Relaxed structures from a DFT study of CH3NH2 adsorbed on Ni-terminated δ-Ni2Si(100) (axes b < a < c)

They can include metastable forms and reference structures, such as a clean host or a free molecule. Learned potentials proposed many of the starting structures, and made any amorphous part.

A slab (CH5NNi48Si24), relaxed in rev-vdW-DF2 with the first 32 atoms held:
79
Lattice="10.2355 0 0 -0.551 10.2207 0 0 0 25" pbc="T T F"
Ni 0.311 1.679 6
Ni 7.85 4.234 6
Ni 5.154 6.789 6
Ni 2.457 9.344 6
Ni 4.737 0.949 6.646
Ni 2.041 3.504 6.646
Ni 9.58 6.059 6.646
Ni 6.883 8.614 6.646
Si 9.008 0.055 6.872
Si 6.311 2.61 6.872
Si 3.615 5.165 6.872
Si 0.918 7.72 6.872
Si 2.542 1.332 7.232
Si -0.155 3.887 7.232
Si 7.384 6.443 7.232
Si 4.687 8.998 7.232
Ni 8.507 2.226 7.459
Ni 5.81 4.782 7.459
Ni 3.114 7.337 7.459
Ni 0.417 9.892 7.459
Ni 6.777 0.401 8.104
Ni 4.081 2.956 8.104
Ni 1.384 5.511 8.104
Ni 8.923 8.067 8.104
Ni 0.762 2.154 8.508
Ni 8.3 4.709 8.508
Ni 5.604 7.264 8.508
Ni 2.907 9.819 8.508
Ni 9.268 0.329 9.154
Ni 6.571 2.884 9.154
Ni 3.874 5.439 9.154
Ni 1.178 7.994 9.154
Si 4.993 1.226 9.326
Si 2.298 3.78 9.349
Si 9.841 6.331 9.349
Si 7.147 8.884 9.329
Si 8.726 2.458 9.792
Si 6.036 5.021 9.787
Si 3.338 7.574 9.792
Si 0.643 10.13 9.788
Ni 2.772 1.581 9.925
Ni 0.076 4.131 9.931
Ni 7.62 6.686 9.926
Ni 4.922 9.245 9.905
Ni 4.492 3.404 10.53
Ni 1.802 5.953 10.539
Ni 9.347 8.501 10.531
Ni 7.179 0.823 10.591
Ni 0.352 1.718 11.04
Ni 7.886 4.277 11.039
Ni 5.191 6.824 11.047
Ni 2.489 9.384 11.048
Ni 4.715 0.923 11.548
Ni 2.017 3.482 11.579
Ni 9.558 6.034 11.579
Ni 6.857 8.592 11.554
Ni 8.488 2.207 12.208
Si 6.245 2.528 12.237
Ni 5.78 4.745 12.221
Ni 3.086 7.308 12.222
Si 4.673 8.984 12.215
Ni 0.382 9.861 12.221
Si 8.378 10.205 12.243
Si 2.525 1.309 12.254
Si -0.17 3.872 12.266
Si 3.544 5.092 12.296
Si 7.362 6.424 12.256
Si 0.849 7.646 12.294
Ni 4.046 2.909 12.883
Ni 1.346 5.472 12.907
Ni 8.877 8.03 12.884
Ni 6.737 0.365 12.988
N 6.678 0.293 14.984
H 7.332 1.006 15.324
H 4.932 1.435 15.293
H 6.525 9.607 15.25
H 4.13 9.9 15.274
C 5.352 0.474 15.621
H 5.417 0.453 16.72

A slab (CH5NNi48Si24), relaxed in rev-vdW-DF2 with the first 32 atoms held:
79
Lattice="10.2355 0 0 -0.551 10.2207 0 0 0 25" pbc="T T F"
Ni 0.311 1.679 6
Ni 7.85 4.234 6
Ni 5.154 6.789 6
Ni 2.457 9.344 6
Ni 4.737 0.949 6.646
Ni 2.041 3.504 6.646
Ni 9.58 6.059 6.646
Ni 6.883 8.614 6.646
Si 9.008 0.055 6.872
Si 6.311 2.61 6.872
Si 3.615 5.165 6.872
Si 0.918 7.72 6.872
Si 2.542 1.332 7.232
Si -0.155 3.887 7.232
Si 7.384 6.443 7.232
Si 4.687 8.998 7.232
Ni 8.507 2.226 7.459
Ni 5.81 4.782 7.459
Ni 3.114 7.337 7.459
Ni 0.417 9.892 7.459
Ni 6.777 0.401 8.104
Ni 4.081 2.956 8.104
Ni 1.384 5.511 8.104
Ni 8.923 8.067 8.104
Ni 0.762 2.154 8.508
Ni 8.3 4.709 8.508
Ni 5.604 7.264 8.508
Ni 2.907 9.819 8.508
Ni 9.268 0.329 9.154
Ni 6.571 2.884 9.154
Ni 3.874 5.439 9.154
Ni 1.178 7.994 9.154
Si 4.999 1.22 9.348
Si 2.304 3.774 9.326
Si 9.835 6.337 9.329
Si 7.14 8.89 9.349
Si 8.731 2.463 9.792
Si 6.037 5.02 9.787
Si 3.333 7.568 9.792
Si 0.643 10.13 9.788
Ni 2.778 1.576 9.925
Ni 0.079 4.135 9.905
Ni 7.615 6.691 9.926
Ni 4.918 9.241 9.931
Ni 7.196 0.843 10.539
Ni 4.505 3.392 10.53
Ni 9.334 8.514 10.53
Ni 1.784 5.936 10.591
Ni 0.349 1.713 11.048
Ni 7.884 4.273 11.047
Ni 5.195 6.827 11.039
Ni 2.494 9.387 11.04
Ni 2.016 3.48 11.548
Ni 4.717 0.924 11.579
Ni 9.559 6.032 11.554
Ni 6.859 8.592 11.579
Ni 8.48 2.198 12.222
Si -0.167 3.873 12.214
Ni 5.776 4.75 12.221
Si 3.537 5.094 12.237
Ni 3.095 7.316 12.208
Si 0.853 7.638 12.243
Ni 0.388 9.855 12.221
Si 2.52 1.314 12.254
Si 6.243 2.535 12.296
Si 7.367 6.419 12.256
Si 4.673 8.982 12.266
Si 8.387 10.202 12.294
Ni 6.74 0.361 12.907
Ni 4.035 2.919 12.883
Ni 8.889 8.019 12.884
Ni 1.351 5.469 12.988
N 1.281 5.408 14.984
H 0.701 3.399 15.273
H 2.453 3.681 15.295
H 0.368 5.79 15.251
H 1.983 6.072 15.324
C 1.484 4.085 15.621
H 1.46 4.149 16.72

A slab (CH5NNi48Si24), relaxed in rev-vdW-DF2 with the first 32 atoms held:
79
Lattice="10.2355 0 0 -0.551 10.2207 0 0 0 25" pbc="T T F"
Ni 0.311 1.679 6
Ni 7.85 4.234 6
Ni 5.154 6.789 6
Ni 2.457 9.344 6
Ni 4.737 0.949 6.646
Ni 2.041 3.504 6.646
Ni 9.58 6.059 6.646
Ni 6.883 8.614 6.646
Si 9.008 0.055 6.872
Si 6.311 2.61 6.872
Si 3.615 5.165 6.872
Si 0.918 7.72 6.872
Si 2.542 1.332 7.232
Si -0.155 3.887 7.232
Si 7.384 6.443 7.232
Si 4.687 8.998 7.232
Ni 8.507 2.226 7.459
Ni 5.81 4.782 7.459
Ni 3.114 7.337 7.459
Ni 0.417 9.892 7.459
Ni 6.777 0.401 8.104
Ni 4.081 2.956 8.104
Ni 1.384 5.511 8.104
Ni 8.923 8.067 8.104
Ni 0.762 2.154 8.508
Ni 8.3 4.709 8.508
Ni 5.604 7.264 8.508
Ni 2.907 9.819 8.508
Ni 9.268 0.329 9.154
Ni 6.571 2.884 9.154
Ni 3.874 5.439 9.154
Ni 1.178 7.994 9.154
Si 4.999 1.221 9.349
Si 2.305 3.774 9.329
Si 9.835 6.337 9.326
Si 7.14 8.89 9.349
Si 8.731 2.463 9.792
Si 6.036 5.02 9.787
Si 3.333 7.568 9.792
Si 0.643 10.131 9.787
Ni 2.777 1.576 9.927
Ni 0.08 4.135 9.906
Ni 7.615 6.691 9.925
Ni 4.918 9.241 9.931
Ni 7.196 0.843 10.539
Ni 4.505 3.391 10.53
Ni 9.335 8.514 10.53
Ni 1.786 5.933 10.59
Ni 0.349 1.714 11.047
Ni 7.883 4.274 11.047
Ni 5.195 6.828 11.04
Ni 2.493 9.388 11.039
Ni 9.558 6.033 11.549
Ni 4.716 0.924 11.58
Ni 2.015 3.482 11.554
Ni 6.86 8.592 11.579
Ni 8.48 2.198 12.222
Si -0.169 3.875 12.216
Ni 5.775 4.751 12.221
Si 3.536 5.096 12.242
Ni 3.095 7.318 12.207
Si 0.852 7.64 12.236
Ni 0.387 9.856 12.221
Si 2.52 1.314 12.256
Si 6.242 2.536 12.294
Si 7.367 6.42 12.254
Si 4.673 8.982 12.266
Si 8.386 10.203 12.296
Ni 6.739 0.362 12.907
Ni 4.035 2.92 12.883
Ni 8.889 8.019 12.883
Ni 1.345 5.477 12.988
N 1.295 5.407 14.984
H 1.702 4.505 15.25
H 9.538 4.779 15.281
H 1.944 6.126 15.32
H 9.779 6.537 15.305
C -0.029 5.577 15.627
H 0.04 5.553 16.726

A slab (CH5NNi48Si24), relaxed in rev-vdW-DF2 with the first 32 atoms held:
79
Lattice="10.2355 0 0 -0.551 10.2207 0 0 0 25" pbc="T T F"
Ni 0.311 1.679 6
Ni 7.85 4.234 6
Ni 5.154 6.789 6
Ni 2.457 9.344 6
Ni 4.737 0.949 6.646
Ni 2.041 3.504 6.646
Ni 9.58 6.059 6.646
Ni 6.883 8.614 6.646
Si 9.008 0.055 6.872
Si 6.311 2.61 6.872
Si 3.615 5.165 6.872
Si 0.918 7.72 6.872
Si 2.542 1.332 7.232
Si -0.155 3.887 7.232
Si 7.384 6.443 7.232
Si 4.687 8.998 7.232
Ni 8.507 2.226 7.459
Ni 5.81 4.782 7.459
Ni 3.114 7.337 7.459
Ni 0.417 9.892 7.459
Ni 6.777 0.401 8.104
Ni 4.081 2.956 8.104
Ni 1.384 5.511 8.104
Ni 8.923 8.067 8.104
Ni 0.762 2.154 8.508
Ni 8.3 4.709 8.508
Ni 5.604 7.264 8.508
Ni 2.907 9.819 8.508
Ni 9.268 0.329 9.154
Ni 6.571 2.884 9.154
Ni 3.874 5.439 9.154
Ni 1.178 7.994 9.154
Si 4.999 1.22 9.349
Si 2.304 3.774 9.326
Si 9.835 6.337 9.329
Si 7.14 8.89 9.349
Si 8.731 2.463 9.792
Si 6.037 5.02 9.787
Si 3.333 7.568 9.792
Si 0.643 10.13 9.787
Ni 2.778 1.576 9.925
Ni 0.079 4.135 9.906
Ni 7.615 6.691 9.927
Ni 4.918 9.241 9.931
Ni 7.196 0.843 10.539
Ni 4.505 3.392 10.53
Ni 9.334 8.514 10.53
Ni 1.784 5.936 10.59
Ni 0.349 1.713 11.047
Ni 7.884 4.273 11.047
Ni 5.195 6.827 11.039
Ni 2.494 9.387 11.04
Ni 2.016 3.481 11.549
Ni 4.717 0.924 11.579
Ni 9.559 6.032 11.554
Ni 6.859 8.592 11.58
Ni 8.48 2.198 12.222
Si -0.167 3.873 12.216
Ni 5.776 4.75 12.221
Si 3.538 5.094 12.236
Ni 3.095 7.317 12.207
Si 0.853 7.638 12.242
Ni 0.388 9.855 12.221
Si 2.52 1.314 12.254
Si 6.243 2.536 12.296
Si 7.367 6.419 12.256
Si 4.673 8.982 12.266
Si 8.387 10.202 12.294
Ni 6.74 0.361 12.907
Ni 4.035 2.919 12.883
Ni 8.889 8.019 12.884
Ni 1.352 5.471 12.988
N 1.285 5.417 14.984
H 0.774 3.392 15.282
H 2.515 3.733 15.303
H 0.361 5.771 15.25
H 1.965 6.106 15.32
C 1.533 4.105 15.627
H 1.506 4.172 16.726
